Relaxed structures from a DFT study of the etch step (*O)SiF3 + FNO(g) → *ONO + SiF4(g) (FNO breaking the last Si-O back bond; once the site has reacted with 1 HF) on amorphous SiO2 with 4.1 F per nm²

They can include metastable forms, forms that only their symmetry keeps from distorting, and reference structures, such as a clean host or a free molecule. Many lattices were held, and may come from another functional. Learned potentials proposed many of the starting structures, and made any amorphous part.

A slab (8 F, 7 H, 1 N, 55 O and 29 Si atoms), relaxed in r2SCAN+rVV10 with the first 34 atoms held:
100
Lattice="12.0481 0 0 -0.1842 12.0409 0 0 0 25" pbc="T T F"
H 6.495 8.504 6
H 1.397 2.37 6.221
H 5.891 4.253 6.189
H 11.44 11.547 6.235
O 0.269 11.591 6.618
O 0.771 2.226 6.933
O 8.161 3.645 7.092
H 10.633 4.226 7.212
Si 6.606 3.958 7.436
Si 6.571 8.685 7.449
Si 0.771 0.764 7.654
O 7.192 10.182 7.744
H 2.94 4.14 7.884
Si 9.444 3.98 8.027
O 5.941 2.668 8.148
O 7.549 7.546 8.092
O 5.076 8.57 8.086
O 2.237 0.405 8.21
O 6.488 5.182 8.481
O 9.145 0.083 8.704
O 11.695 0.874 8.784
O 9.067 5.368 8.81
O 3.884 10.753 8.875
O 9.703 2.679 8.951
Si 7.654 6.183 8.968
Si 7.948 10.878 9.001
Si 3.326 0.06 9.347
Si 10.2 1.178 9.301
Si 4.285 9.267 9.312
O 8.806 9.659 9.647
O 2.968 8.441 9.835
O 6.863 11.426 10.101
O 5.329 9.28 10.562
O 2.308 11.819 10.685
Si 3.017 4.294 9.33
O 3 5.888 9.475
O 4.471 1.164 9.663
Si 5.361 2.516 9.659
O 4.389 3.751 9.992
O 1.815 3.564 10.141
O 7.284 6.457 10.504
Si 2.84 7.025 10.58
O 6.548 2.619 10.776
O 10.354 1.11 10.905
Si 9.172 9.46 11.226
O 1.386 6.791 11.277
O 10.649 10.002 11.533
O 11.745 3.297 11.552
O 4.115 7.039 11.594
Si 1.319 3.306 11.664
O 9.007 7.932 11.685
Si 7.111 11.5 11.711
O 9.061 3.216 11.761
Si 10.473 2.379 11.907
Si 4.989 8.385 11.924
O 7.99 0.876 12.041
Si 7.627 2.446 11.964
Si 7.67 7.047 11.958
Si 1.991 0.27 12.137
O 8.13 10.333 12.101
O 1.944 1.905 12.222
O 0.312 11.78 12.364
O 6.416 7.922 12.523
O 1.737 4.574 12.618
Si 1.182 6.107 12.741
O 5.86 11.416 12.745
H 8.639 5.232 12.82
Si 11.389 10.592 12.84
O 4.044 9.265 12.895
O 7.963 5.885 13.033
O 2.742 11.599 13.254
O 10.711 1.864 13.409
O 11.729 6.056 13.395
O 0.178 9.341 13.432
O 7.143 2.841 13.459
O 1.938 7.189 13.704
O 10.341 11.282 13.887
Si 3.372 10.277 13.965
Si 1.145 8.456 14.389
Si 5.887 11.449 14.389
Si 10.261 0.735 14.468
F 8.737 8.483 14.496
Si 7.382 1.969 14.812
O 8.742 1.098 14.872
O 2.291 9.481 14.881
F 7.115 10.614 14.903
O 4.537 10.796 14.949
O 6.174 0.913 14.95
Si 11.472 6.326 14.999
O 9.904 6.353 15.308
O 0.151 7.72 15.45
Si 8.752 7.415 15.656
F 11.147 0.891 15.757
F 0.069 5.128 15.787
F 7.33 6.779 15.755
F 7.346 2.971 16.019
F 9.066 8.191 16.979
F 8.82 5.377 17.693
N 7.409 4.939 18.241
O 7.488 3.929 18.732

A slab (8 F, 7 H, 1 N, 55 O and 29 Si atoms), relaxed in r2SCAN+rVV10 with the first 34 atoms held:
100
Lattice="12.0481 0 0 -0.1842 12.0409 0 0 0 25" pbc="T T F"
H 6.495 8.504 6
H 1.397 2.37 6.221
H 5.891 4.253 6.189
H 11.44 11.547 6.235
O 0.269 11.591 6.618
O 0.771 2.226 6.933
O 8.161 3.645 7.092
H 10.633 4.226 7.212
Si 6.606 3.958 7.436
Si 6.571 8.685 7.449
Si 0.771 0.764 7.654
O 7.192 10.182 7.744
H 2.94 4.14 7.884
Si 9.444 3.98 8.027
O 5.941 2.668 8.148
O 7.549 7.546 8.092
O 5.076 8.57 8.086
O 2.237 0.405 8.21
O 6.488 5.182 8.481
O 9.145 0.083 8.704
O 11.695 0.874 8.784
O 9.067 5.368 8.81
O 3.884 10.753 8.875
O 9.703 2.679 8.951
Si 7.654 6.183 8.968
Si 7.948 10.878 9.001
Si 3.326 0.06 9.347
Si 10.2 1.178 9.301
Si 4.285 9.267 9.312
O 8.806 9.659 9.647
O 2.968 8.441 9.835
O 6.863 11.426 10.101
O 5.329 9.28 10.562
O 2.308 11.819 10.685
Si 3.016 4.299 9.331
O 2.989 5.892 9.477
O 4.468 1.167 9.661
Si 5.357 2.518 9.658
O 4.39 3.756 9.989
O 1.818 3.574 10.151
O 7.271 6.442 10.5
Si 2.831 7.029 10.585
O 6.54 2.617 10.782
O 10.35 1.109 10.905
Si 9.171 9.448 11.23
O 1.377 6.796 11.284
O 11.736 3.302 11.535
O 4.106 7.039 11.597
O 10.648 9.986 11.55
Si 1.309 3.312 11.668
O 8.996 7.915 11.657
Si 7.116 11.495 11.709
O 9.055 3.219 11.756
Si 10.469 2.384 11.9
Si 4.991 8.38 11.921
O 7.99 0.874 12.047
Si 7.624 2.443 11.962
Si 7.667 7.029 11.955
Si 1.99 0.271 12.137
O 8.131 10.328 12.101
O 1.934 1.91 12.224
O 0.312 11.779 12.354
O 6.414 7.909 12.51
O 1.696 4.581 12.636
H 8.618 5.184 12.722
O 5.864 11.417 12.742
Si 1.164 6.124 12.754
Si 11.398 10.583 12.847
O 4.05 9.272 12.887
O 7.975 5.846 13.005
O 2.748 11.606 13.257
O 10.713 1.889 13.409
O 11.708 6.109 13.419
O 0.233 9.357 13.424
O 7.152 2.838 13.466
O 1.948 7.189 13.71
O 10.376 11.305 13.899
Si 3.391 10.286 13.962
F 9.471 8.666 14.32
Si 1.181 8.474 14.393
Si 5.91 11.436 14.384
Si 10.289 0.75 14.469
Si 7.398 1.949 14.803
O 8.766 1.101 14.88
O 2.328 9.488 14.896
F 7.156 10.618 14.878
O 4.56 10.794 14.948
O 6.192 0.9 14.954
Si 11.426 6.43 15.005
F 7.389 7.812 15.158
O 9.875 6.57 15.402
O 0.202 7.754 15.478
Si 8.888 7.916 15.652
F 11.166 0.95 15.76
F 11.935 5.174 15.823
F 7.374 2.954 16.022
N 8.624 5.178 16.686
F 9.315 9.067 16.658
F 8.361 7 17.143
O 9.189 4.71 17.502

A slab (8 F, 7 H, 1 N, 55 O and 29 Si atoms), relaxed in r2SCAN+rVV10 with the first 34 atoms held:
100
Lattice="12.0481 0 0 -0.1842 12.0409 0 0 0 25" pbc="T T F"
H 6.495 8.504 6
H 1.397 2.37 6.221
H 5.891 4.253 6.189
H 11.44 11.547 6.235
O 0.269 11.591 6.618
O 0.771 2.226 6.933
O 8.161 3.645 7.092
H 10.633 4.226 7.212
Si 6.606 3.958 7.436
Si 6.571 8.685 7.449
Si 0.771 0.764 7.654
O 7.192 10.182 7.744
H 2.94 4.14 7.884
Si 9.444 3.98 8.027
O 5.941 2.668 8.148
O 7.549 7.546 8.092
O 5.076 8.57 8.086
O 2.237 0.405 8.21
O 6.488 5.182 8.481
O 9.145 0.083 8.704
O 11.695 0.874 8.784
O 9.067 5.368 8.81
O 3.884 10.753 8.875
O 9.703 2.679 8.951
Si 7.654 6.183 8.968
Si 7.948 10.878 9.001
Si 3.326 0.06 9.347
Si 10.2 1.178 9.301
Si 4.285 9.267 9.312
O 8.806 9.659 9.647
O 2.968 8.441 9.835
O 6.863 11.426 10.101
O 5.329 9.28 10.562
O 2.308 11.819 10.685
Si 3.013 4.301 9.33
O 2.989 5.894 9.473
O 4.469 1.168 9.66
Si 5.354 2.52 9.658
O 4.388 3.759 9.988
O 1.816 3.578 10.152
O 7.271 6.423 10.505
Si 2.818 7.029 10.581
O 6.534 2.621 10.787
O 10.337 1.112 10.906
Si 9.174 9.454 11.233
O 1.362 6.796 11.272
O 11.732 3.301 11.525
O 4.088 7.039 11.599
O 10.652 9.979 11.551
O 9.049 3.23 11.739
Si 1.304 3.317 11.669
O 8.98 7.917 11.652
Si 7.112 11.498 11.708
Si 10.465 2.388 11.899
Si 7.656 7.041 11.946
Si 4.972 8.381 11.917
Si 7.624 2.447 11.961
Si 1.98 0.274 12.135
O 7.981 0.879 12.057
O 8.127 10.33 12.101
O 1.936 1.915 12.222
O 0.296 11.797 12.33
O 6.389 7.881 12.503
O 1.677 4.589 12.635
H 8.572 5.13 12.611
Si 1.146 6.134 12.748
O 5.852 11.421 12.728
Si 11.402 10.589 12.847
O 4.049 9.279 12.888
O 7.991 5.816 12.975
O 2.73 11.604 13.26
O 10.69 1.914 13.413
O 11.687 6.141 13.4
O 0.301 9.399 13.399
O 7.179 2.868 13.471
O 1.947 7.192 13.697
O 10.38 11.332 13.879
Si 3.387 10.292 13.967
F 9.778 8.737 14.15
Si 1.196 8.484 14.388
Si 5.899 11.463 14.369
Si 10.291 0.762 14.475
Si 7.402 1.952 14.804
F 7.604 8.107 14.832
O 6.169 0.935 14.918
O 8.763 1.103 14.887
O 2.353 9.476 14.914
F 7.166 10.687 14.87
O 4.561 10.809 14.942
Si 11.394 6.474 14.986
N 8.33 5.278 15.312
O 9.847 6.733 15.367
O 0.209 7.771 15.466
Si 9.027 8.262 15.565
F 11.18 0.959 15.753
F 11.842 5.192 15.787
O 7.473 5.685 15.845
F 7.357 2.965 16.014
F 9.532 9.593 16.292
F 8.427 7.659 16.981

A slab (8 F, 7 H, 1 N, 55 O and 29 Si atoms), relaxed in r2SCAN+rVV10 with the first 34 atoms held:
100
Lattice="12.0481 0 0 -0.1842 12.0409 0 0 0 25" pbc="T T F"
H 6.495 8.504 6
H 1.397 2.37 6.221
H 5.891 4.253 6.189
H 11.44 11.547 6.235
O 0.269 11.591 6.618
O 0.771 2.226 6.933
O 8.161 3.645 7.092
H 10.633 4.226 7.212
Si 6.606 3.958 7.436
Si 6.571 8.685 7.449
Si 0.771 0.764 7.654
O 7.192 10.182 7.744
H 2.94 4.14 7.884
Si 9.444 3.98 8.027
O 5.941 2.668 8.148
O 7.549 7.546 8.092
O 5.076 8.57 8.086
O 2.237 0.405 8.21
O 6.488 5.182 8.481
O 9.145 0.083 8.704
O 11.695 0.874 8.784
O 9.067 5.368 8.81
O 3.884 10.753 8.875
O 9.703 2.679 8.951
Si 7.654 6.183 8.968
Si 7.948 10.878 9.001
Si 3.326 0.06 9.347
Si 10.2 1.178 9.301
Si 4.285 9.267 9.312
O 8.806 9.659 9.647
O 2.968 8.441 9.835
O 6.863 11.426 10.101
O 5.329 9.28 10.562
O 2.308 11.819 10.685
Si 3.011 4.299 9.331
O 2.992 5.892 9.474
O 4.47 1.166 9.662
Si 5.357 2.519 9.661
O 4.385 3.754 9.989
O 1.81 3.58 10.154
O 7.287 6.488 10.496
Si 2.832 7.027 10.584
O 6.535 2.625 10.792
O 10.339 1.108 10.906
Si 9.169 9.461 11.229
O 1.38 6.797 11.281
O 11.732 3.289 11.548
O 10.653 9.995 11.515
O 4.113 7.035 11.592
Si 1.305 3.317 11.674
O 8.991 7.947 11.742
Si 7.106 11.504 11.705
O 9.049 3.219 11.761
Si 10.46 2.377 11.91
Si 4.981 8.384 11.922
Si 7.616 2.449 11.979
Si 7.655 7.044 11.967
Si 1.994 0.281 12.135
O 7.975 0.879 12.054
O 8.131 10.344 12.1
O 1.944 1.917 12.224
O 0.311 11.797 12.344
O 6.403 7.919 12.539
O 1.688 4.587 12.638
H 8.577 5.165 12.693
O 5.834 11.411 12.711
Si 1.148 6.129 12.752
Si 11.4 10.595 12.814
O 4.022 9.266 12.879
O 7.932 5.824 12.982
O 2.741 11.609 13.258
O 10.692 1.869 13.416
O 11.685 6.13 13.382
O 0.207 9.357 13.399
O 7.158 2.84 13.487
O 1.93 7.194 13.711
O 10.34 11.281 13.848
Si 3.366 10.277 13.959
Si 1.146 8.47 14.386
Si 5.879 11.438 14.352
Si 10.261 0.718 14.46
Si 7.384 1.935 14.824
F 7.147 10.617 14.803
O 6.163 0.891 14.926
O 8.739 1.057 14.874
O 2.291 9.492 14.886
O 4.552 10.767 14.935
Si 11.352 6.447 14.972
O 9.782 6.682 15.274
O 0.141 7.768 15.449
N 8.923 5.306 15.518
F 11.152 0.862 15.745
F 11.871 5.192 15.78
F 7.291 8.191 15.885
O 7.96 5.559 16.048
F 9.521 9.514 15.965
F 7.342 2.895 16.059
Si 8.34 8.911 16.791
F 7.629 10.072 17.563
F 8.891 7.9 17.85

A slab (8 F, 7 H, 1 N, 55 O and 29 Si atoms), relaxed in r2SCAN+rVV10 with the first 34 atoms held:
100
Lattice="12.0481 0 0 -0.1842 12.0409 0 0 0 25" pbc="T T F"
H 6.495 8.504 6
H 1.397 2.37 6.221
H 5.891 4.253 6.189
H 11.44 11.547 6.235
O 0.269 11.591 6.618
O 0.771 2.226 6.933
O 8.161 3.645 7.092
H 10.633 4.226 7.212
Si 6.606 3.958 7.436
Si 6.571 8.685 7.449
Si 0.771 0.764 7.654
O 7.192 10.182 7.744
H 2.94 4.14 7.884
Si 9.444 3.98 8.027
O 5.941 2.668 8.148
O 7.549 7.546 8.092
O 5.076 8.57 8.086
O 2.237 0.405 8.21
O 6.488 5.182 8.481
O 9.145 0.083 8.704
O 11.695 0.874 8.784
O 9.067 5.368 8.81
O 3.884 10.753 8.875
O 9.703 2.679 8.951
Si 7.654 6.183 8.968
Si 7.948 10.878 9.001
Si 3.326 0.06 9.347
Si 10.2 1.178 9.301
Si 4.285 9.267 9.312
O 8.806 9.659 9.647
O 2.968 8.441 9.835
O 6.863 11.426 10.101
O 5.329 9.28 10.562
O 2.308 11.819 10.685
Si 3.017 4.293 9.329
O 3.001 5.887 9.47
O 4.471 1.164 9.662
Si 5.361 2.516 9.66
O 4.388 3.75 9.993
O 1.814 3.564 10.14
O 7.286 6.458 10.504
Si 2.842 7.024 10.577
O 6.548 2.622 10.777
O 10.354 1.109 10.905
Si 9.172 9.459 11.226
O 1.388 6.785 11.272
O 10.65 10 11.535
O 11.746 3.294 11.556
O 4.116 7.037 11.591
Si 1.32 3.304 11.664
O 9.006 7.931 11.688
Si 7.111 11.5 11.711
O 9.062 3.216 11.76
Si 10.472 2.378 11.908
Si 4.988 8.385 11.923
O 7.984 0.877 12.044
Si 7.626 2.449 11.966
Si 7.668 7.047 11.961
Si 1.992 0.268 12.138
O 8.133 10.335 12.101
O 1.944 1.903 12.221
O 0.314 11.777 12.367
O 6.413 7.924 12.523
O 1.745 4.57 12.617
Si 1.192 6.103 12.738
O 5.859 11.409 12.744
H 8.63 5.234 12.838
Si 11.391 10.588 12.842
O 4.04 9.264 12.892
O 7.948 5.886 13.039
O 2.743 11.598 13.254
O 10.707 1.862 13.411
O 11.74 6.047 13.394
O 0.177 9.335 13.436
O 7.148 2.849 13.462
O 1.945 7.189 13.697
O 10.347 11.279 13.895
Si 3.372 10.276 13.965
Si 1.152 8.452 14.388
Si 5.883 11.451 14.388
Si 10.256 0.731 14.468
F 8.657 8.472 14.485
Si 7.377 1.969 14.811
O 6.162 0.919 14.936
O 8.734 1.089 14.866
O 2.292 9.481 14.881
F 7.113 10.626 14.911
O 4.536 10.794 14.948
Si 11.471 6.328 14.991
O 9.901 6.379 15.274
O 0.166 7.709 15.452
Si 8.767 7.443 15.673
F 11.129 0.906 15.765
F 0.03 5.118 15.798
F 7.377 6.773 15.885
F 7.357 2.959 16.027
F 9.168 8.266 16.942
N 9.611 4.095 17.373
F 9.146 5.519 17.862
O 9.658 3.387 18.246

A slab (8 F, 7 H, 1 N, 55 O and 29 Si atoms), relaxed in r2SCAN+rVV10 with the first 34 atoms held:
100
Lattice="12.0481 0 0 -0.1842 12.0409 0 0 0 25" pbc="T T F"
H 6.495 8.504 6
H 1.397 2.37 6.221
H 5.891 4.253 6.189
H 11.44 11.547 6.235
O 0.269 11.591 6.618
O 0.771 2.226 6.933
O 8.161 3.645 7.092
H 10.633 4.226 7.212
Si 6.606 3.958 7.436
Si 6.571 8.685 7.449
Si 0.771 0.764 7.654
O 7.192 10.182 7.744
H 2.94 4.14 7.884
Si 9.444 3.98 8.027
O 5.941 2.668 8.148
O 7.549 7.546 8.092
O 5.076 8.57 8.086
O 2.237 0.405 8.21
O 6.488 5.182 8.481
O 9.145 0.083 8.704
O 11.695 0.874 8.784
O 9.067 5.368 8.81
O 3.884 10.753 8.875
O 9.703 2.679 8.951
Si 7.654 6.183 8.968
Si 7.948 10.878 9.001
Si 3.326 0.06 9.347
Si 10.2 1.178 9.301
Si 4.285 9.267 9.312
O 8.806 9.659 9.647
O 2.968 8.441 9.835
O 6.863 11.426 10.101
O 5.329 9.28 10.562
O 2.308 11.819 10.685
Si 3.017 4.293 9.328
O 3.003 5.887 9.468
O 4.472 1.164 9.662
Si 5.361 2.516 9.66
O 4.388 3.75 9.993
O 1.813 3.563 10.137
O 7.293 6.466 10.504
Si 2.841 7.023 10.574
O 6.548 2.623 10.776
O 10.354 1.109 10.905
Si 9.168 9.46 11.228
O 1.387 6.785 11.267
O 10.647 10.002 11.532
O 11.748 3.294 11.558
O 4.113 7.037 11.59
Si 1.322 3.305 11.662
O 9.003 7.938 11.711
Si 7.108 11.502 11.711
O 9.063 3.216 11.759
Si 10.473 2.378 11.908
Si 4.984 8.384 11.922
O 7.984 0.879 12.043
Si 7.627 2.451 11.965
Si 7.664 7.046 11.967
Si 1.991 0.27 12.137
O 8.13 10.338 12.103
O 1.946 1.904 12.22
O 0.311 11.782 12.363
O 6.406 7.92 12.523
O 1.75 4.571 12.613
Si 1.193 6.103 12.733
O 5.855 11.414 12.741
H 8.623 5.224 12.833
Si 11.391 10.59 12.837
O 4.037 9.265 12.891
O 7.936 5.871 13.034
O 2.738 11.599 13.254
O 10.707 1.86 13.411
O 11.742 6.043 13.384
O 0.179 9.339 13.428
O 7.148 2.851 13.461
O 1.943 7.189 13.695
O 10.344 11.276 13.891
Si 3.368 10.277 13.963
Si 1.147 8.452 14.384
Si 5.879 11.457 14.385
Si 10.251 0.728 14.465
F 8.41 8.319 14.604
Si 7.375 1.972 14.811
O 6.157 0.926 14.933
O 8.731 1.088 14.864
O 2.288 9.479 14.88
F 7.113 10.636 14.905
O 4.532 10.799 14.945
Si 11.476 6.319 14.982
O 9.905 6.337 15.248
O 0.155 7.708 15.442
Si 8.699 7.271 15.741
F 11.126 0.898 15.763
F 0.059 5.117 15.783
F 7.361 2.96 16.027
F 7.409 6.442 16.014
F 9.089 8.091 17.015
N 9.787 3.898 17.261
F 9.482 5.317 17.87
O 9.885 3.139 18.085

A slab (4 F, 7 H, 1 N, 55 O and 28 Si atoms), relaxed in r2SCAN+rVV10 with the first 34 atoms held:
95
Lattice="12.0481 0 0 -0.1842 12.0409 0 0 0 25" pbc="T T F"
H 6.495 8.504 6
H 1.397 2.37 6.221
H 5.891 4.253 6.189
H 11.44 11.547 6.235
O 0.269 11.591 6.618
O 0.771 2.226 6.933
O 8.161 3.645 7.092
H 10.633 4.226 7.212
Si 6.606 3.958 7.436
Si 6.571 8.685 7.449
Si 0.771 0.764 7.654
O 7.192 10.182 7.744
H 2.94 4.14 7.884
Si 9.444 3.98 8.027
O 5.941 2.668 8.148
O 7.549 7.546 8.092
O 5.076 8.57 8.086
O 2.237 0.405 8.21
O 6.488 5.182 8.481
O 9.145 0.083 8.704
O 11.695 0.874 8.784
O 9.067 5.368 8.81
O 3.884 10.753 8.875
O 9.703 2.679 8.951
Si 7.654 6.183 8.968
Si 7.948 10.878 9.001
Si 3.326 0.06 9.347
Si 10.2 1.178 9.301
Si 4.285 9.267 9.312
O 8.806 9.659 9.647
O 2.968 8.441 9.835
O 6.863 11.426 10.101
O 5.329 9.28 10.562
O 2.308 11.819 10.685
Si 3.018 4.297 9.329
O 3.007 5.892 9.471
O 4.471 1.165 9.663
Si 5.363 2.517 9.663
O 4.388 3.751 9.991
O 1.815 3.581 10.149
O 7.28 6.485 10.5
Si 2.848 7.025 10.579
O 6.54 2.627 10.788
O 10.355 1.088 10.902
Si 9.169 9.466 11.226
O 1.399 6.796 11.282
O 11.745 3.272 11.545
O 10.654 10.003 11.505
O 4.123 7.039 11.594
O 9.066 3.188 11.738
Si 1.312 3.309 11.667
Si 7.108 11.508 11.708
O 8.995 7.957 11.754
Si 10.466 2.364 11.902
Si 4.985 8.393 11.923
O 7.969 0.881 12.049
Si 7.63 2.462 11.972
Si 7.66 7.041 11.965
Si 1.996 0.282 12.134
O 8.143 10.354 12.105
O 1.961 1.915 12.223
O 0.31 11.806 12.345
O 6.414 7.953 12.526
O 1.704 4.575 12.636
Si 1.165 6.113 12.739
O 5.851 11.394 12.735
Si 11.409 10.596 12.799
O 7.941 5.812 12.949
O 4.018 9.263 12.887
O 11.69 6.108 13.333
O 2.731 11.602 13.261
O 10.716 1.84 13.403
O 0.226 9.349 13.358
O 7.152 2.825 13.48
H 8.497 5.985 13.728
O 1.921 7.171 13.73
O 10.362 11.246 13.877
Si 3.358 10.276 13.963
Si 1.137 8.463 14.368
Si 5.886 11.423 14.375
Si 10.275 0.705 14.453
Si 7.402 1.935 14.814
O 8.752 1.041 14.861
Si 11.261 6.493 14.867
O 9.655 6.754 14.909
O 2.279 9.48 14.888
F 7.108 10.552 14.867
O 4.536 10.777 14.944
O 6.194 0.874 14.954
O 0.071 7.78 15.398
F 11.161 0.854 15.745
N 9.099 8.058 15.748
F 11.593 5.262 15.793
O 7.972 8.034 15.763
F 7.388 2.917 16.036

A slab (4 F, 7 H, 1 N, 55 O and 28 Si atoms), relaxed in r2SCAN+rVV10 with the first 34 atoms held:
95
Lattice="12.0481 0 0 -0.1842 12.0409 0 0 0 25" pbc="T T F"
H 6.495 8.504 6
H 1.397 2.37 6.221
H 5.891 4.253 6.189
H 11.44 11.547 6.235
O 0.269 11.591 6.618
O 0.771 2.226 6.933
O 8.161 3.645 7.092
H 10.633 4.226 7.212
Si 6.606 3.958 7.436
Si 6.571 8.685 7.449
Si 0.771 0.764 7.654
O 7.192 10.182 7.744
H 2.94 4.14 7.884
Si 9.444 3.98 8.027
O 5.941 2.668 8.148
O 7.549 7.546 8.092
O 5.076 8.57 8.086
O 2.237 0.405 8.21
O 6.488 5.182 8.481
O 9.145 0.083 8.704
O 11.695 0.874 8.784
O 9.067 5.368 8.81
O 3.884 10.753 8.875
O 9.703 2.679 8.951
Si 7.654 6.183 8.968
Si 7.948 10.878 9.001
Si 3.326 0.06 9.347
Si 10.2 1.178 9.301
Si 4.285 9.267 9.312
O 8.806 9.659 9.647
O 2.968 8.441 9.835
O 6.863 11.426 10.101
O 5.329 9.28 10.562
O 2.308 11.819 10.685
Si 3.018 4.304 9.332
O 3.014 5.898 9.474
O 4.471 1.164 9.661
Si 5.359 2.516 9.66
O 4.387 3.75 9.991
O 1.813 3.603 10.163
O 7.268 6.478 10.492
Si 2.84 7.028 10.586
O 6.54 2.615 10.785
O 10.343 1.102 10.903
Si 9.169 9.446 11.226
O 1.387 6.795 11.279
O 11.723 3.292 11.529
O 10.652 9.978 11.525
O 4.114 7.044 11.601
Si 1.293 3.327 11.675
O 8.988 7.924 11.707
Si 7.115 11.495 11.709
O 9.052 3.211 11.768
Si 10.463 2.371 11.905
Si 4.985 8.391 11.926
O 7.994 0.869 12.04
Si 7.62 2.436 11.972
Si 7.651 7.033 11.959
Si 1.987 0.286 12.131
O 8.134 10.328 12.102
O 1.933 1.923 12.218
O 0.305 11.796 12.335
O 6.408 7.921 12.536
O 1.645 4.592 12.658
H 8.555 5.156 12.739
O 5.866 11.413 12.745
Si 1.135 6.145 12.753
Si 11.41 10.585 12.813
O 4.04 9.284 12.887
O 7.892 5.814 12.983
O 11.659 6.196 13.343
O 2.734 11.617 13.257
O 10.722 1.852 13.403
O 0.247 9.358 13.381
O 7.147 2.818 13.475
O 1.942 7.19 13.713
O 10.364 11.26 13.875
Si 3.377 10.298 13.962
Si 1.176 8.476 14.384
Si 5.908 11.432 14.388
Si 10.286 0.714 14.457
O 9.669 7.437 14.649
Si 7.412 1.947 14.826
Si 11.117 6.724 14.807
O 8.766 1.063 14.863
O 2.315 9.496 14.893
F 7.127 10.563 14.875
O 4.548 10.801 14.945
O 6.209 0.885 14.97
O 0.147 7.786 15.433
O 7.578 7.56 15.469
F 11.179 0.87 15.741
N 8.533 6.986 15.683
F 11.021 5.479 15.766
F 7.397 2.949 16.028

A slab (4 F, 7 H, 1 N, 55 O and 28 Si atoms), relaxed in r2SCAN+rVV10 with the first 34 atoms held:
95
Lattice="12.0481 0 0 -0.1842 12.0409 0 0 0 25" pbc="T T F"
H 6.495 8.504 6
H 1.397 2.37 6.221
H 5.891 4.253 6.189
H 11.44 11.547 6.235
O 0.269 11.591 6.618
O 0.771 2.226 6.933
O 8.161 3.645 7.092
H 10.633 4.226 7.212
Si 6.606 3.958 7.436
Si 6.571 8.685 7.449
Si 0.771 0.764 7.654
O 7.192 10.182 7.744
H 2.94 4.14 7.884
Si 9.444 3.98 8.027
O 5.941 2.668 8.148
O 7.549 7.546 8.092
O 5.076 8.57 8.086
O 2.237 0.405 8.21
O 6.488 5.182 8.481
O 9.145 0.083 8.704
O 11.695 0.874 8.784
O 9.067 5.368 8.81
O 3.884 10.753 8.875
O 9.703 2.679 8.951
Si 7.654 6.183 8.968
Si 7.948 10.878 9.001
Si 3.326 0.06 9.347
Si 10.2 1.178 9.301
Si 4.285 9.267 9.312
O 8.806 9.659 9.647
O 2.968 8.441 9.835
O 6.863 11.426 10.101
O 5.329 9.28 10.562
O 2.308 11.819 10.685
Si 3.018 4.297 9.328
O 3.007 5.891 9.468
O 4.471 1.165 9.664
Si 5.362 2.518 9.663
O 4.387 3.751 9.99
O 1.814 3.58 10.147
O 7.287 6.487 10.501
Si 2.849 7.024 10.578
O 6.538 2.629 10.789
O 10.353 1.088 10.903
Si 9.169 9.467 11.225
O 1.4 6.795 11.278
O 11.745 3.271 11.544
O 10.654 10.007 11.502
O 4.124 7.036 11.591
O 9.064 3.188 11.738
Si 1.313 3.308 11.665
Si 7.108 11.507 11.709
O 8.997 7.961 11.76
Si 10.464 2.366 11.9
Si 4.985 8.39 11.922
O 7.965 0.882 12.049
Si 7.627 2.464 11.974
Si 7.663 7.039 11.97
Si 1.999 0.284 12.133
O 8.147 10.357 12.107
O 1.963 1.916 12.222
O 0.312 11.808 12.346
O 6.414 7.953 12.524
O 1.705 4.574 12.633
Si 1.164 6.112 12.736
O 5.854 11.385 12.74
Si 11.41 10.599 12.795
O 4.015 9.26 12.885
O 7.95 5.816 12.956
O 11.689 6.108 13.324
O 2.731 11.601 13.26
O 10.715 1.841 13.402
O 0.211 9.346 13.364
O 7.149 2.824 13.482
H 8.515 5.999 13.73
O 1.921 7.171 13.725
O 10.362 11.248 13.877
Si 3.355 10.272 13.961
Si 1.132 8.457 14.365
Si 5.882 11.417 14.379
Si 10.272 0.709 14.452
Si 7.398 1.933 14.815
O 8.748 1.036 14.858
Si 11.234 6.491 14.853
O 9.641 6.784 14.892
O 2.271 9.479 14.882
F 7.101 10.548 14.884
O 4.53 10.772 14.945
O 6.191 0.87 14.953
N 8.902 8.284 15.102
O 0.063 7.769 15.39
F 11.156 0.854 15.745
F 11.538 5.249 15.772
O 9.481 8.992 15.754
F 7.384 2.907 16.041
